Relaxed point defects in Pr4O3I4 (Pmm2)

Each is one defect in a periodic cell, named by the atoms that it adds and removes. Nearby atoms may have rearranged, and its site needn't be the most stable one. Unless it was free, the lattice is the bulk crystal's, which may come from another functional.

One interstitial I atom (I21O15Pr20, charge -2, atomic moments summing to 0.5 μB), loosely relaxed in r2SCAN+rVV10:
56
Lattice="8.1551 -8.1809 0 8.1551 0 -9.163 4.0776 8.1809 9.163" pbc="T T T"
I 10.292 -2.074 -7.307
I 15.364 -6.62 -6.841
I 12.334 -5.446 -6.765
I 4.169 -0.025 -4.226
I 8.247 -4.108 -4.067
I 12.306 -0.058 -4.123
I 16.387 -4.065 -4.018
I 8.366 -0.155 -4.038
I 12.339 -3.972 -3.743
Pr 6.244 -2.031 -2.384
Pr 10.296 -6.2 -2.341
Pr 6.218 1.983 -2.342
Pr 10.237 1.992 -2.28
Pr 14.298 1.963 -2.313
Pr 10.24 -2.075 -2.197
Pr 18.389 -2.057 -2.189
Pr 14.371 -1.97 -2.204
O 4.18 -1.986 -1.261
O 2.158 -0.039 -1.151
O 16.343 2.017 -1.187
O 8.317 -6.149 -1.123
O 6.223 -0.019 -1.131
O 10.211 -0.018 -1.052
O 4.192 2.029 -1.146
O 8.201 2.071 -1.107
O 12.248 2.052 -1.086
O 12.323 5.984 -1.08
O 8.208 -2.149 -1.043
O 12.312 -2.079 -1.022
O 16.37 -2.055 -0.995
O 14.344 0.027 -0.974
O 18.409 -0.026 -0.998
Pr 0.144 -0.08 0.025
Pr 4.184 -0.031 0.032
Pr 12.348 -4.138 0.086
Pr 8.187 -0.041 0.107
Pr 12.238 -0.035 0.106
Pr 8.187 -4.212 0.166
Pr 16.4 0.108 0.195
Pr 12.292 3.995 0.189
Pr 8.179 4.068 0.159
I 6.189 -2.081 1.887
I 6.187 1.988 1.918
I 2.462 2.082 1.91
I 9.937 2.068 1.947
I 10.251 -2.084 1.95
I 14.339 -2.132 1.97
I 10.261 6.035 1.954
I 13.396 1.627 2.348
I 8.21 -0.073 5.029
I 12.208 -0.153 5.149
I 4.109 4.039 5.094
I 8.217 4.036 5.1
Pr 6.166 6.117 6.805
Pr 10.3 1.999 6.898
Pr 8.291 4.129 8.962

Pr in place of one O atom (I20O14Pr21, charge +1, atomic moments summing to 1.2 μB), relaxed in r2SCAN+rVV10:
55
Lattice="8.1551 -8.1809 0 8.1551 0 -9.163 4.0776 8.1809 9.163" pbc="T T T"
Pr 12.265 -4.053 -9.082
I 10.277 -1.999 -7.358
I 14.291 -6.074 -7.162
I 12.074 -3.926 -4.356
I 8.315 -0.056 -4.323
I 12.317 -0.006 -4.185
I 8.103 -4.114 -4.131
I 16.291 -4.167 -4.022
Pr 13.886 -6.397 -3.565
Pr 10.166 -6.163 -2.446
Pr 6.161 -1.982 -2.41
Pr 10.207 -2.02 -2.385
Pr 10.286 1.946 -2.394
Pr 14.275 1.984 -2.288
Pr 14.288 -2.067 -2.246
Pr 18.28 -2.091 -2.169
O 12.342 -6.076 -1.429
O 6.246 0.174 -1.322
O 8.153 -6.097 -1.154
O 4.137 -2.051 -1.22
O 8.175 -2.103 -1.187
O 2.061 0.021 -1.208
O 12.224 -2.096 -1.147
O 10.199 -0.012 -1.116
O 12.243 2.082 -1.07
O 16.322 2.085 -1.085
Pr 6.955 2.654 -1.147
O 12.213 6.05 -1.054
O 14.286 -0.023 -1.046
O 18.334 -0.018 -1.032
O 16.311 -2.152 -0.875
Pr 4.167 0.079 -0.152
Pr 12.212 -4.11 0.03
Pr 0.052 0.015 0.028
Pr 8.172 -4.096 0.056
Pr 8.225 -0.116 0.108
Pr 12.225 -0.015 0.085
Pr 16.301 0.021 0.144
Pr 12.259 4.062 0.205
Pr 8.302 4.381 0.89
I 6.119 -2.008 1.82
I 2.107 2.018 1.825
I 10.17 -2.126 1.904
I 6.131 2.032 1.932
I 14.293 2.069 1.937
I 14.059 -2.004 2.014
I 10.248 1.972 2.023
I 10.416 6.346 2.115
I 7.807 7.855 4.72
I 12.122 -0.08 5.038
I 8.131 4.014 5.039
I 8.155 -0.108 5.054
I 4.053 4.073 5.105
Pr 10.178 1.971 6.83
Pr 6.072 6.109 6.866

Pr in place of one O atom (I20O14Pr21, charge +3), relaxed in r2SCAN+rVV10:
55
Lattice="8.1551 -8.1809 0 8.1551 0 -9.163 4.0776 8.1809 9.163" pbc="T T T"
Pr 12.249 -4.045 -9.087
I 10.261 -2.025 -7.363
I 14.281 -6.086 -7.184
I 8.304 -0.134 -4.356
I 12.208 -4.054 -4.264
I 8.145 -4.175 -4.209
I 12.311 -0.097 -4.213
I 16.285 -4.237 -3.805
Pr 5.89 1.697 -3.191
Pr 6.148 -2.072 -2.462
Pr 10.274 1.834 -2.519
Pr 10.222 -6.163 -2.423
Pr 10.257 -2.122 -2.437
Pr 14.255 2.021 -2.366
Pr 14.327 -2.029 -2.241
Pr 18.276 -1.981 -2.205
O 8.187 -2.235 -1.259
O 6.276 0.136 -1.279
O 4.376 2.147 -1.288
O 8.189 -6.094 -1.198
O 4.15 -2.056 -1.231
O 10.196 -0.108 -1.2
O 2.116 0.041 -1.196
O 12.182 2.091 -1.164
O 16.3 2.143 -1.157
O 12.275 -2.15 -1.126
O 14.258 0.029 -1.103
O 18.345 0.049 -1.059
O 12.202 6.08 -1.09
O 16.303 -1.974 -0.888
Pr 7.165 2.537 -0.676
Pr 4.185 0.032 -0.07
Pr 8.234 -0.356 0.04
Pr 0.061 0.041 0.017
Pr 12.212 -0.004 0.015
Pr 8.167 -4.164 0.088
Pr 12.219 -4.122 0.12
Pr 16.294 0.169 0.108
Pr 12.252 4.077 0.124
Pr 8.109 4.687 0.908
I 9.894 2.074 1.591
I 6.123 -2.061 1.844
I 10.156 -2.148 1.937
I 2.074 2.011 1.853
I 14.179 2.106 1.905
I 13.954 -1.846 2.088
I 10.409 6.317 2.077
I 5.997 2.01 2.162
I 7.921 7.997 4.735
I 8.149 -0.098 4.998
I 12.141 -0.043 5.005
I 8.131 4.06 4.976
I 3.991 4.105 5.109
Pr 10.194 2.004 6.777
Pr 6.092 6.148 6.832

Pr in place of one O atom (I20O14Pr21, charge -1), loosely relaxed in r2SCAN+rVV10:
55
Lattice="8.1551 -8.1809 0 8.1551 0 -9.163 4.0776 8.1809 9.163" pbc="T T T"
Pr 12.249 -4.064 -9.096
I 10.289 -1.999 -7.338
I 14.285 -6.09 -7.17
I 12.097 -3.993 -4.294
I 8.327 -0.068 -4.32
I 8.124 -4.101 -4.126
I 12.281 -0.039 -4.126
I 16.235 -4.194 -3.973
Pr 5.815 1.748 -3.348
Pr 10.181 -6.171 -2.442
Pr 6.143 -1.998 -2.434
Pr 10.222 -2.01 -2.349
Pr 18.349 -2.028 -2.258
Pr 10.187 1.998 -2.316
Pr 14.252 1.985 -2.288
Pr 14.332 -2.097 -2.212
O 12.269 -6.12 -1.377
O 6.128 0.113 -1.399
O 8.168 -6.087 -1.167
O 4.12 -2.076 -1.211
O 8.157 -2.088 -1.201
O 2.055 0.01 -1.197
O 12.234 -2.091 -1.125
O 10.206 -0.013 -1.095
O 18.385 0.028 -1.052
O 12.238 2.092 -1.064
O 16.324 2.087 -1.107
O 12.253 6.098 -1.085
O 16.374 -1.964 -1.048
O 14.283 0.001 -1.046
Pr 6.809 2.61 -0.807
Pr 4.156 0.057 -0.113
Pr 8.173 -4.08 0.038
Pr 12.229 -4.116 0.036
Pr 0.058 0.023 0.039
Pr 8.216 -0.044 0.098
Pr 12.234 -0.012 0.087
Pr 16.33 0.029 0.121
Pr 12.253 4.095 0.166
Pr 8.461 4.336 0.479
I 6.125 -2.067 1.813
I 2.042 2.045 1.821
I 10.177 -2.11 1.89
I 14.182 -2.059 1.917
I 14.304 2.078 1.925
I 10.264 1.988 2.017
I 5.962 1.865 2.081
I 10.358 6.288 2.091
I 7.856 7.908 4.733
I 8.147 -0.059 5.016
I 12.159 -0.046 4.988
I 8.131 4.015 5.062
I 4.038 4.073 5.109
Pr 10.19 1.987 6.817
Pr 6.092 6.115 6.843

Pr in place of one O atom (I20O14Pr21, charge -3), relaxed in r2SCAN+rVV10:
55
Lattice="8.1551 -8.1809 0 8.1551 0 -9.163 4.0776 8.1809 9.163" pbc="T T T"
I 14.326 -6.13 -7.332
I 10.176 -2.06 -7.311
I 8.093 -4.12 -4.333
I 12.267 -4.119 -4.285
I 4.079 0.007 -4.295
I 8.172 0.041 -4.175
I 12.199 0.013 -4.182
I 16.202 -4.178 -3.999
Pr 10.177 -2.185 -2.588
Pr 10.18 -6.095 -2.457
Pr 14.346 2.06 -2.459
Pr 18.344 -2.077 -2.43
Pr 6.175 -2.011 -2.409
Pr 14.218 -2.043 -2.416
Pr 6.018 2.092 -2.4
Pr 10.169 1.781 -2.001
O 14.498 0.016 -1.359
O 5.897 0.026 -1.326
O 8.167 -6.074 -1.206
O 12.152 -6.047 -1.156
O 4.074 -2.085 -1.214
O 16.333 -2.085 -1.2
O 2.026 0.009 -1.231
O 18.37 -0.01 -1.24
O 12.383 2.128 -1.154
O 16.38 2.123 -1.2
O 12.256 6.107 -1.216
O 8.187 -2.009 -1.144
O 12.192 -2.01 -1.143
O 7.989 2.135 -1.102
Pr 4.111 -4.063 0.009
Pr 4 0.025 -0.014
Pr 16.383 0.005 -0.032
Pr 12.292 4.115 0.018
Pr 8.227 -3.999 0.099
Pr 12.121 -3.999 0.113
Pr 12.734 0.125 0.099
Pr 8.076 4.13 0.053
Pr 10.191 -1.063 0.224
Pr 7.627 0.134 0.16
I 10.195 2.03 1.731
I 1.975 1.849 1.848
I 10.231 6.149 1.826
I 6.013 -2.069 1.927
I 14.357 -2.021 1.928
I 5.966 2.2 2.039
I 14.416 2.151 1.963
I 10.192 -2.777 2.699
I 8.192 0.037 4.84
I 12.248 -0.007 4.883
I 8.202 4.124 4.967
I 4.175 4.028 5.168
Pr 10.246 2.054 6.749
Pr 6.135 6.17 6.731
Pr 12.243 0.014 9.099

Pr in place of one O atom (I20O14Pr21, charge +2, atomic moments summing to 0.6 μB), loosely relaxed in r2SCAN+rVV10:
55
Lattice="8.1551 -8.1809 0 8.1551 0 -9.163 4.0776 8.1809 9.163" pbc="T T T"
Pr 12.252 -4.051 -9.092
I 10.272 -2.018 -7.35
I 14.272 -6.083 -7.175
I 12.166 -4.035 -4.275
I 8.312 -0.096 -4.325
I 8.151 -4.137 -4.172
I 12.3 -0.075 -4.174
I 16.28 -4.219 -3.878
Pr 5.851 1.728 -3.276
Pr 6.14 -2.043 -2.453
Pr 10.256 1.879 -2.451
Pr 10.207 -6.17 -2.413
Pr 10.245 -2.086 -2.399
Pr 18.311 -1.977 -2.252
Pr 14.255 2.01 -2.348
Pr 14.32 -2.042 -2.241
O 12.405 -6.061 -1.299
O 6.23 0.133 -1.331
O 8.179 -6.089 -1.181
O 8.174 -2.182 -1.226
O 4.136 -2.066 -1.225
O 10.192 -0.072 -1.152
O 2.085 0.024 -1.189
O 16.307 2.129 -1.151
O 12.26 -2.133 -1.121
O 14.268 0.022 -1.089
O 18.357 0.049 -1.074
O 12.199 2.097 -1.13
O 12.213 6.088 -1.096
O 16.339 -1.965 -0.963
Pr 7.048 2.547 -0.728
Pr 4.168 0.039 -0.087
Pr 0.049 0.037 0.025
Pr 12.222 -0.004 0.046
Pr 8.16 -4.139 0.082
Pr 12.225 -4.122 0.106
Pr 8.213 -0.277 0.055
Pr 16.309 0.143 0.102
Pr 12.237 4.089 0.135
Pr 8.278 4.605 0.718
I 6.126 -2.088 1.838
I 10.059 2.016 1.831
I 10.175 -2.133 1.922
I 2.05 2.029 1.854
I 14.223 2.097 1.908
I 14.07 -1.945 2.009
I 5.964 1.879 2.14
I 10.389 6.339 2.121
I 7.884 7.963 4.741
I 8.14 -0.092 5.001
I 12.149 -0.041 4.981
I 8.127 4.04 4.997
I 4.017 4.09 5.094
Pr 10.199 2.01 6.778
Pr 6.091 6.141 6.83

Pr in place of one O atom (I20O14Pr21, charge -2, atomic moments summing to 1.6 μB), relaxed in r2SCAN+rVV10:
55
Lattice="8.1551 -8.1809 0 8.1551 0 -9.163 4.0776 8.1809 9.163" pbc="T T T"
Pr 12.249 -4.074 -9.132
I 10.172 -2.002 -7.31
I 14.192 -6.243 -7.196
I 8.184 -0.001 -4.324
I 12.21 0.075 -4.282
I 8.145 -4.056 -4.157
I 16.222 -4.137 -4.161
I 4.067 0.002 -4.245
I 12.231 -4.086 -4.146
Pr 10.184 -1.943 -2.608
Pr 18.349 -1.967 -2.54
Pr 6.173 1.927 -2.484
Pr 10.195 2.062 -2.477
Pr 6.173 -1.974 -2.421
Pr 14.22 -1.971 -2.426
Pr 14.228 2.055 -2.338
Pr 10.212 -6.052 -2.21
O 16.34 -2.038 -1.304
O 8.088 -6.149 -1.193
O 4.102 -2.048 -1.177
O 12.097 -2.028 -1.167
O 6.165 -0.022 -1.166
O 14.238 0.015 -1.166
O 18.323 0.001 -1.22
O 4.176 1.989 -1.235
O 8.236 2.044 -1.227
O 12.153 2.101 -1.169
O 16.273 2.098 -1.168
O 12.216 6.127 -1.236
O 8.276 -2.079 -1.11
O 2.055 0.017 -1.1
Pr 12.826 -4.145 -0.156
Pr 16.294 -0.008 -0.051
Pr 8.125 4.13 -0.102
Pr 7.587 -4.188 -0.041
Pr 4.123 0.009 0.011
Pr 12.174 4.133 0.003
Pr 8.17 0.044 0.054
Pr 12.227 0.037 0.065
Pr 10.202 -2.755 0.422
I 2.054 2.254 1.728
I 10.192 2.083 1.81
I 14.241 2.115 1.83
I 10.185 6.125 1.818
I 14.288 -1.987 1.922
I 6.182 2.022 1.932
I 6.096 -2.015 1.956
I 10.232 -1.702 3.176
I 7.971 0.216 4.979
I 12.45 0.23 5.039
I 4.192 4.072 5.043
I 8.152 4.156 5.006
Pr 10.142 2.037 6.719
Pr 6.148 6.213 6.797
Pr 12.194 0.003 9.134

Pr in place of one I atom (I19O15Pr21, charge +2), loosely relaxed in r2SCAN+rVV10:
55
Lattice="8.1551 -8.1809 0 8.1551 0 -9.163 4.0776 8.1809 9.163" pbc="T T T"
Pr 12.214 -4.091 -9.101
I 14.291 -6.165 -7.246
I 10.136 -2.006 -7.19
Pr 8.058 -0.013 -5.599
I 4.319 0.005 -4.276
I 16.292 -4.33 -4.189
I 8.148 -3.824 -4.204
I 12.123 -0.009 -4.244
I 12.227 -4.094 -4.1
Pr 10.222 -6.127 -2.369
Pr 14.252 -2.037 -2.362
Pr 18.345 -2.043 -2.402
Pr 14.26 2.006 -2.396
Pr 6.138 -2.001 -2.273
Pr 10.186 -1.993 -2.278
Pr 6.131 2.013 -2.266
Pr 10.182 1.99 -2.289
O 8.158 -6.028 -1.192
O 16.321 -2.126 -1.174
O 2.071 0.017 -1.198
O 14.273 -0.011 -1.171
O 18.332 0.001 -1.212
O 16.314 2.093 -1.165
O 12.242 6.071 -1.186
O 12.203 -6.083 -1.094
O 4.047 -2.078 -1.118
O 8.16 -2.091 -1.084
O 12.261 -2.085 -1.113
O 6.109 0.003 -1.057
O 10.204 0.001 -1.054
O 8.158 2.093 -1.086
O 12.261 2.077 -1.137
Pr 16.293 -0.007 -0.028
Pr 8.142 -4.089 0.123
Pr 12.259 -4.074 0.13
Pr 4.072 0.004 0.057
Pr 8.161 0.003 0.109
Pr 12.261 0.004 0.074
Pr 8.137 4.091 0.128
Pr 12.25 4.075 0.062
I 6.081 -2.088 1.92
I 10.208 -2.07 1.93
I 14.311 -2.02 1.92
I 6.091 2.053 1.936
I 10.212 2.078 1.919
I 14.307 2.075 1.896
I 10.226 6.15 1.895
I 1.974 2.002 1.996
I 8.137 -0.064 4.923
I 12.283 0.067 4.939
I 4.059 4.083 5.037
I 8.165 4.101 5.043
Pr 10.178 2.04 6.76
Pr 6.133 6.157 6.763
Pr 12.235 0.006 9.047

Pr in place of one I atom (I19O15Pr21, charge -2, atomic moments summing to 0.9 μB), relaxed in r2SCAN+rVV10:
55
Lattice="8.1551 -8.1809 0 8.1551 0 -9.163 4.0776 8.1809 9.163" pbc="T T T"
Pr 8.137 0.01 -9.112
I 10.257 -2.181 -7.347
I 14.271 -6.143 -7.235
Pr 8.567 -0.505 -5.198
I 12.107 -0.013 -4.254
I 8.168 -3.934 -4.179
I 4.047 0.025 -4.208
I 12.234 -4.089 -4.102
I 16.295 -4.067 -4.137
Pr 14.269 -2.015 -2.366
Pr 18.333 -2.012 -2.366
Pr 6.182 -1.942 -2.381
Pr 6.174 1.968 -2.393
Pr 10.109 1.956 -2.383
Pr 14.245 2.025 -2.398
Pr 10.192 -6.147 -2.347
Pr 10.151 -2 -2.302
O 8.135 -6.057 -1.177
O 4.044 -2.045 -1.161
O 14.284 0.015 -1.158
O 18.313 0.019 -1.154
O 12.258 2.071 -1.17
O 16.298 2.09 -1.188
O 12.22 6.09 -1.172
O 12.21 -6.098 -1.139
O 8.133 -2.112 -1.065
O 12.304 -2.064 -1.121
O 16.311 -2.066 -1.142
O 2.032 0.025 -1.125
O 6.081 0.024 -1.06
O 8.139 2.115 -1.101
O 10.231 0.019 -1.028
Pr 4.109 -4.078 0.009
Pr 4.062 0.014 0.032
Pr 8.151 0.003 0.015
Pr 12.258 0.01 0.043
Pr 16.308 0.027 0.01
Pr 12.189 4.075 0.025
Pr 8.122 -4.106 0.114
Pr 12.245 -4.091 0.056
Pr 8.146 4.109 0.088
I 10.219 -2.059 1.92
I 6.088 -2.043 1.92
I 14.305 -2.025 1.915
I 6.089 2.066 1.925
I 10.207 2.082 1.917
I 14.281 2.069 1.874
I 10.218 6.172 1.93
I 1.988 2.019 1.959
I 8.13 0.014 4.92
I 12.214 0.044 4.931
I 4.055 4.094 5.03
I 8.159 4.127 5.04
Pr 10.195 2.041 6.786
Pr 6.11 6.19 6.8

Pr in place of one I atom (I19O15Pr21, charge -4), loosely relaxed in r2SCAN+rVV10:
55
Lattice="8.1551 -8.1809 0 8.1551 0 -9.163 4.0776 8.1809 9.163" pbc="T T T"
Pr 12.246 -4.065 -9.116
I 10.208 -2.038 -7.257
I 14.338 -6.017 -7.157
Pr 16.932 -4.555 -5.138
I 8.145 -4.058 -4.209
I 4.068 0.023 -4.22
I 12.22 0.001 -4.161
I 8.165 0.134 -4.226
I 12.241 -4.062 -4.089
Pr 10.18 -6.115 -2.366
Pr 14.335 -2.076 -2.376
Pr 18.3 -2.07 -2.358
Pr 6.128 -2.034 -2.392
Pr 14.248 2.044 -2.363
Pr 6.163 2.077 -2.388
Pr 10.195 -2.012 -2.349
Pr 10.144 2.116 -2.288
O 8.139 -6.121 -1.188
O 12.222 -6.1 -1.179
O 4.055 -2.089 -1.212
O 12.251 -2.087 -1.157
O 8.149 -2.049 -1.192
O 2.028 -0.006 -1.16
O 16.315 -1.995 -1.067
O 6.106 -0.031 -1.144
O 10.198 -0.041 -1.058
O 14.289 0.019 -1.128
O 18.329 0.064 -1.087
O 12.288 2.067 -1.11
O 16.297 2.107 -1.148
O 12.241 6.122 -1.135
O 8.093 2.017 -1.044
Pr 12.182 -4.09 0.03
Pr 4.085 -0.012 -0.043
Pr 8.134 -0.026 0.039
Pr 12.246 -0.005 0.01
Pr 16.304 0.038 0.042
Pr 20.372 -0.001 -0.007
Pr 8.172 4.097 0.014
Pr 8.139 -4.089 0.067
Pr 12.209 4.095 0.073
I 2.075 1.956 1.778
I 6.094 -2.05 1.935
I 14.244 -2.046 1.911
I 6.074 2.049 1.892
I 10.185 2.025 1.939
I 14.294 2.058 1.927
I 10.2 6.177 1.918
I 10.118 -2.127 1.972
I 8.138 0.023 4.967
I 12.208 -0.015 4.954
I 3.877 4.073 4.951
I 8.099 4.109 4.98
Pr 10.177 2.051 6.792
Pr 6.066 6.14 6.774

Pr in place of one I atom (I19O15Pr21, charge +1, atomic moments summing to 0.5 μB), relaxed in r2SCAN+rVV10:
55
Lattice="8.1551 -8.1809 0 8.1551 0 -9.163 4.0776 8.1809 9.163" pbc="T T T"
Pr 12.225 -4.089 -9.071
I 14.322 -6.217 -7.201
I 10.124 -2.002 -7.2
Pr 7.789 -0.42 -5.36
I 4.335 -0.049 -4.279
I 8.122 -3.827 -4.232
I 12.176 -0.004 -4.231
I 12.231 -4.101 -4.122
I 16.316 -4.113 -4.123
Pr 10.23 -6.118 -2.369
Pr 14.267 -2.022 -2.377
Pr 18.35 -2.012 -2.389
Pr 10.166 1.978 -2.366
Pr 14.266 2.017 -2.396
Pr 10.179 -1.994 -2.301
Pr 6.167 1.99 -2.347
Pr 6.149 -2.01 -2.242
O 8.171 -6.029 -1.194
O 16.32 -2.088 -1.168
O 2.07 0.036 -1.185
O 14.278 0.007 -1.172
O 18.347 0.025 -1.181
O 12.247 2.077 -1.17
O 16.315 2.108 -1.153
O 12.251 6.101 -1.172
O 12.224 -6.083 -1.135
O 4.038 -2.07 -1.089
O 8.175 -2.106 -1.062
O 12.267 -2.082 -1.133
O 6.11 0.013 -1.054
O 10.212 0.004 -1.082
O 8.167 2.082 -1.125
Pr 12.257 0.005 0.046
Pr 16.294 0.01 -0.018
Pr 12.231 4.072 0.03
Pr 12.254 -4.082 0.1
Pr 4.074 0.031 0.062
Pr 8.171 0.007 0.081
Pr 8.117 4.083 0.07
Pr 8.18 -4.102 0.15
I 10.125 6.067 1.8
I 6.082 -2.075 1.925
I 10.226 -2.052 1.923
I 14.311 -2.021 1.904
I 6.107 2.064 1.92
I 10.214 2.078 1.901
I 14.3 2.069 1.901
I 1.989 1.997 1.996
I 8.166 0.009 4.934
I 12.29 0.077 4.935
I 4.074 4.102 5.044
I 8.169 4.112 5.055
Pr 10.187 2.055 6.788
Pr 6.139 6.172 6.787
Pr 12.25 0.033 9.104

Pr in place of one I atom (I19O15Pr21, charge -1, atomic moments summing to 0.4 μB), relaxed in r2SCAN+rVV10:
55
Lattice="8.1551 -8.1809 0 8.1551 0 -9.163 4.0776 8.1809 9.163" pbc="T T T"
Pr 16.295 -8.169 -9.134
I 10.248 -2.161 -7.353
I 14.275 -6.159 -7.238
Pr 8.569 -0.462 -5.233
I 12.088 -0.02 -4.258
I 8.174 -3.916 -4.176
I 4.068 0.029 -4.214
I 12.227 -4.084 -4.094
I 16.291 -4.102 -4.122
Pr 10.197 -6.142 -2.353
Pr 14.265 -2.025 -2.355
Pr 18.334 -2.006 -2.382
Pr 6.165 -1.944 -2.37
Pr 6.16 1.981 -2.371
Pr 10.119 1.967 -2.356
Pr 14.25 2.024 -2.393
Pr 10.155 -2.002 -2.282
O 8.136 -6.056 -1.185
O 4.043 -2.055 -1.156
O 14.28 0.012 -1.168
O 18.322 0.018 -1.17
O 12.259 2.073 -1.169
O 16.308 2.09 -1.195
O 12.22 6.087 -1.177
O 12.207 -6.092 -1.127
O 8.129 -2.098 -1.072
O 12.295 -2.072 -1.114
O 16.317 -2.075 -1.143
O 2.033 0.021 -1.145
O 6.086 0.024 -1.066
O 8.135 2.116 -1.089
O 10.218 0.016 -1.037
Pr 4.102 -4.089 0.014
Pr 4.062 0.014 0.032
Pr 8.146 0.008 0.041
Pr 12.259 0.011 0.049
Pr 16.309 0.023 0.001
Pr 12.213 4.075 0.025
Pr 8.132 -4.104 0.105
Pr 12.242 -4.088 0.084
Pr 8.133 4.113 0.104
I 6.079 -2.054 1.916
I 10.21 -2.057 1.921
I 14.309 -2.018 1.919
I 6.087 2.061 1.929
I 10.209 2.086 1.916
I 14.291 2.074 1.871
I 10.229 6.179 1.931
I 1.984 2.013 1.962
I 8.119 0 4.917
I 12.23 0.045 4.923
I 4.05 4.086 5.036
I 8.16 4.118 5.036
Pr 10.198 2.032 6.765
Pr 6.112 6.189 6.792

O in place of one Pr atom (I20O16Pr19, charge +1), loosely relaxed in r2SCAN+rVV10:
55
Lattice="8.1551 -8.1809 0 8.1551 0 -9.163 4.0776 8.1809 9.163" pbc="T T T"
Pr 12.186 -4.115 -8.872
I 10.177 -2.009 -7.274
I 14.118 -6.196 -7.142
I 4.129 -0.059 -4.27
I 8.167 0.092 -4.281
I 12.255 0.029 -4.202
I 16.3 -4.053 -4.134
I 12.204 -4.042 -4.137
I 8.19 -4.07 -4.045
Pr 10.38 -6.35 -2.58
Pr 18.358 -2.045 -2.358
Pr 6.182 -1.871 -2.363
Pr 10.161 -1.837 -2.412
Pr 10.21 2.09 -2.36
Pr 14.266 -2.017 -2.296
Pr 14.275 2.045 -2.286
Pr 6.148 2.118 -2.337
O 8.239 -6.411 -1.705
O 8.173 -1.847 -1.346
O 12.167 -5.947 -1.173
O 2.137 -0.017 -1.179
O 18.306 -0.031 -1.183
O 6.069 0.095 -1.163
O 10.233 0.076 -1.158
O 4.197 -2.202 -1.09
O 12.154 -2.168 -1.122
O 16.313 -2.09 -1.126
O 14.267 0.01 -1.091
O 8.169 2.123 -1.142
O 12.239 2.125 -1.113
O 16.366 2.176 -1.108
O 12.242 6.126 -1.13
O 7.429 -5.739 -0.613
Pr 8.124 -8.051 0.02
Pr 8.168 -0.001 0.037
Pr 4.094 0.01 0.094
Pr 12.211 0.022 0.075
Pr 16.336 0.009 0.07
Pr 8.18 4.106 0.129
Pr 12.214 4.126 0.132
Pr 12.326 -4.064 0.265
I 6.12 -2.034 1.806
I 10.201 -2.05 1.786
I 2.047 2.072 1.768
I 14.314 -2.034 1.916
I 6.139 2.066 1.912
I 10.191 2.055 1.925
I 14.212 2.063 1.932
I 10.216 6.162 1.897
I 12.265 -0.113 4.841
I 8.098 -0.027 4.937
I 4.129 4.088 5.039
I 8.212 4.097 5.072
Pr 10.138 1.867 6.668
Pr 6.145 6.098 6.892

O in place of one Pr atom (I20O16Pr19, charge -1), relaxed in r2SCAN+rVV10:
55
Lattice="8.1551 -8.1809 0 8.1551 0 -9.163 4.0776 8.1809 9.163" pbc="T T T"
Pr 16.266 -8.146 -9.122
Pr 12.109 -4.091 -8.889
I 14.205 -6.136 -7.325
I 10.12 -2.082 -7.231
I 8.108 0.071 -4.283
I 8.037 -4.105 -4.164
I 12.246 -4.077 -4.206
I 3.99 0.027 -4.206
I 12.21 0.007 -4.169
I 16.289 -4.083 -4.131
Pr 6.112 -1.845 -2.435
Pr 10.12 -2.096 -2.262
Pr 18.306 -2.081 -2.347
Pr 14.224 -2.018 -2.322
Pr 10.152 2.004 -2.338
Pr 14.259 2.041 -2.297
Pr 6.049 2.076 -2.337
Pr 10.123 -6.079 -2.23
O 8.028 -6.314 -1.309
O 8.024 -1.885 -1.336
O 10.3 -4.079 -1.244
O 18.263 -0.069 -1.158
O 6.033 0.049 -1.158
O 4.14 -2.212 -1.107
O 16.271 -2.103 -1.126
O 12.254 -2.027 -1.103
O 2.042 -0.05 -1.091
O 10.171 0.017 -1.119
O 14.282 0.043 -1.102
O 4.077 2.054 -1.086
O 8.11 2.085 -1.148
O 12.208 2.105 -1.129
O 16.372 2.196 -1.108
O 12.194 6.079 -1.132
Pr 8.104 -0.05 0.025
Pr 12.084 -4.079 0.117
Pr 4.059 0.007 0.094
Pr 12.186 0.001 0.059
Pr 16.293 -0.01 0.073
Pr 8.117 4.072 0.098
Pr 12.156 4.089 0.118
I 6.055 -2.049 1.852
I 10.169 -1.98 1.875
I 14.26 -2.044 1.903
I 2.023 1.972 1.882
I 14.2 2.043 1.93
I 6.094 2.057 1.912
I 10.149 2.065 1.91
I 10.146 6.135 1.907
I 12.214 -0.081 4.914
I 8.103 -0.011 4.951
I 4.083 4.072 5.061
I 8.156 4.088 5.077
Pr 10.198 1.847 6.74
Pr 6.1 6.144 6.881

O in place of one Pr atom (I20O16Pr19, charge -3), loosely relaxed in r2SCAN+rVV10:
55
Lattice="8.1551 -8.1809 0 8.1551 0 -9.163 4.0776 8.1809 9.163" pbc="T T T"
Pr 12.278 -4.16 -9.034
I 14.282 -6.19 -7.26
I 10.253 -2.142 -7.303
I 4.171 -0.084 -4.257
I 8.203 -4.097 -4.245
I 8.203 -0.058 -4.204
I 12.266 -0.079 -4.197
I 16.351 -4.157 -4.105
I 12.281 -4.144 -4.113
Pr 10.207 -6.261 -2.332
Pr 6.128 -2.146 -2.286
Pr 10.227 -2.098 -2.342
Pr 14.32 -2.086 -2.332
Pr 18.422 -2.066 -2.276
Pr 6.145 1.944 -2.348
Pr 10.236 1.96 -2.334
Pr 14.319 1.97 -2.304
O 8.247 -5.939 -1.306
O 2.249 -0.061 -1.297
O 18.207 -0.07 -1.262
O 12.258 5.72 -1.3
O 6.128 -4.135 -1.105
O 4.108 -2.159 -1.11
O 16.307 -2.195 -1.119
O 8.219 -2.136 -1.137
O 12.275 -2.145 -1.139
O 6.144 -0.081 -1.136
O 10.237 -0.068 -1.124
O 14.309 -0.073 -1.111
O 8.187 2.003 -1.145
O 12.26 2.013 -1.122
O 16.295 2.021 -1.094
O 4.155 2.057 -1.146
Pr 4.034 -0.06 0.025
Pr 8.177 -0.074 0.027
Pr 12.281 -0.068 0.041
Pr 8.178 -4.204 0.095
Pr 12.284 -4.162 0.094
Pr 16.409 -0.076 0.055
Pr 8.178 4.012 0.108
Pr 12.264 4.033 0.146
I 2.111 2.023 1.844
I 6.181 -2.074 1.944
I 10.236 -2.11 1.892
I 14.276 -2.128 1.913
I 10.212 1.936 1.909
I 6.169 1.975 1.89
I 14.285 1.959 1.931
I 10.192 6.018 1.856
I 8.157 -0.064 4.937
I 12.251 -0.078 4.937
I 4.103 3.943 4.956
I 8.152 4.006 5.015
Pr 10.28 1.949 6.926
Pr 6.102 6.103 6.886
